Relaxed structures: Fm-3m Ar(100) on Fm-3m PbS(100)

5 cells of Ar(100) on 4 of PbS(100), with [031] along [011]; the film is strained by +2.7% and +2.7% in the plane and −4.2% along its normal. The learned potential PET-MAD placed the film on the substrate, for up to three pairs of terminations. DFT then relaxed up to 6 Å on each side of the interface, with the rest of the substrate held and the rest of the film rigid, and the same atoms of each slab alone.

The interface (Ar35Pb32S32), relaxed in r2SCAN+rVV10:
99
Lattice="8.4066 0 0 0 8.4066 0 0 0 53.76" pbc="T T F"
S 0.006 0.008 7.016
S 4.209 0.008 7.016
Pb 2.106 2.104 6.969
Pb 6.309 2.104 6.969
S 0.006 4.211 7.016
S 4.209 4.211 7.016
Pb 2.106 6.307 6.969
Pb 6.309 6.307 6.969
S 2.107 2.099 9.747
S 6.31 2.099 9.747
S 2.107 6.302 9.747
S 6.31 6.302 9.747
Pb 0.003 4.201 9.79
Pb 4.206 4.201 9.79
Pb 0.003 8.404 9.79
Pb 4.206 8.404 9.79
S 0 0 12.899
S 4.203 0 12.899
Pb 2.102 2.102 12.899
Pb 6.305 2.102 12.899
S 0 4.203 12.899
S 4.203 4.203 12.899
Pb 2.102 6.305 12.899
Pb 6.305 6.305 12.899
Pb 0 0 15.872
Pb 4.203 0 15.872
S 2.102 2.102 15.872
S 6.305 2.102 15.872
Pb 0 4.203 15.872
Pb 4.203 4.203 15.872
S 2.102 6.305 15.872
S 6.305 6.305 15.872
S 0 0 18.844
S 4.203 0 18.844
Pb 2.102 2.102 18.844
Pb 6.305 2.102 18.844
S 0 4.203 18.844
S 4.203 4.203 18.844
Pb 2.102 6.305 18.844
Pb 6.305 6.305 18.844
Pb 0 0 21.816
Pb 4.203 0 21.816
S 2.102 2.102 21.816
S 6.305 2.102 21.816
Pb 0 4.203 21.816
Pb 4.203 4.203 21.816
S 2.102 6.305 21.816
S 6.305 6.305 21.816
S 4.197 0.003 24.949
Pb 2.098 2.1 24.917
Pb 6.3 2.101 24.917
Pb 2.095 6.301 24.917
Pb 6.304 6.301 24.916
S 4.197 4.194 24.977
S 8.402 4.208 24.988
S 8.4 8.397 24.977
Pb 0 0.008 27.746
S 2.08 2.096 27.689
S 6.306 2.102 27.688
Pb 4.204 4.211 27.745
S 2.108 6.301 27.689
S 6.287 6.305 27.687
Pb 4.202 8.394 27.717
Pb -0.001 4.19 27.757
Ar 7.659 1.725 31.349
Ar 2.52 3.487 31.337
Ar 5.906 4.988 31.345
Ar 0.765 6.756 31.333
Ar 4.207 0.034 31.387
Ar 1.712 0.886 33.953
Ar 5.066 2.56 33.955
Ar 0.028 4.255 33.973
Ar 3.388 5.938 33.95
Ar 6.744 7.613 33.952
Ar 4.232 0.051 36.497
Ar 7.595 1.732 36.497
Ar 2.551 3.414 36.497
Ar 5.914 5.095 36.497
Ar 0.87 6.776 36.497
Ar 1.71 0.892 38.977
Ar 5.073 2.573 38.977
Ar 0.029 4.254 38.977
Ar 3.392 5.936 38.977
Ar 6.754 7.617 38.977
Ar 4.232 0.051 41.458
Ar 7.595 1.732 41.458
Ar 2.551 3.414 41.458
Ar 5.914 5.095 41.458
Ar 0.87 6.776 41.458
Ar 1.698 0.874 44.069
Ar 5.061 2.555 44.069
Ar 0.017 4.237 44.069
Ar 3.38 5.918 44.069
Ar 6.742 7.599 44.069
Ar 4.207 0.029 46.716
Ar 7.57 1.71 46.716
Ar 2.526 3.391 46.716
Ar 5.889 5.072 46.716
Ar 0.845 6.754 46.716

The strained slab of Fm-3m Ar(100) alone (Ar35), relaxed in r2SCAN+rVV10:
35
Lattice="8.4066 0 0 0 8.4066 0 0 0 28.8" pbc="T T F"
Ar 4.229 0.052 6.661
Ar 7.592 1.733 6.661
Ar 2.548 3.414 6.661
Ar 5.911 5.096 6.661
Ar 0.867 6.777 6.661
Ar 1.72 0.898 9.309
Ar 5.083 2.579 9.309
Ar 0.039 4.26 9.309
Ar 3.401 5.942 9.309
Ar 6.764 7.623 9.309
Ar 4.255 0.074 11.92
Ar 7.617 1.755 11.92
Ar 2.573 3.436 11.92
Ar 5.936 5.118 11.92
Ar 0.892 6.799 11.92
Ar 1.733 0.914 14.4
Ar 5.095 2.596 14.4
Ar 0.051 4.277 14.4
Ar 3.414 5.958 14.4
Ar 6.777 7.64 14.4
Ar 4.255 0.074 16.881
Ar 7.617 1.755 16.881
Ar 2.573 3.436 16.881
Ar 5.936 5.118 16.881
Ar 0.892 6.799 16.881
Ar 1.72 0.897 19.491
Ar 5.083 2.578 19.491
Ar 0.039 4.26 19.491
Ar 3.402 5.941 19.491
Ar 6.764 7.622 19.491
Ar 4.229 0.051 22.139
Ar 7.592 1.733 22.139
Ar 2.548 3.414 22.139
Ar 5.911 5.095 22.139
Ar 0.867 6.777 22.139
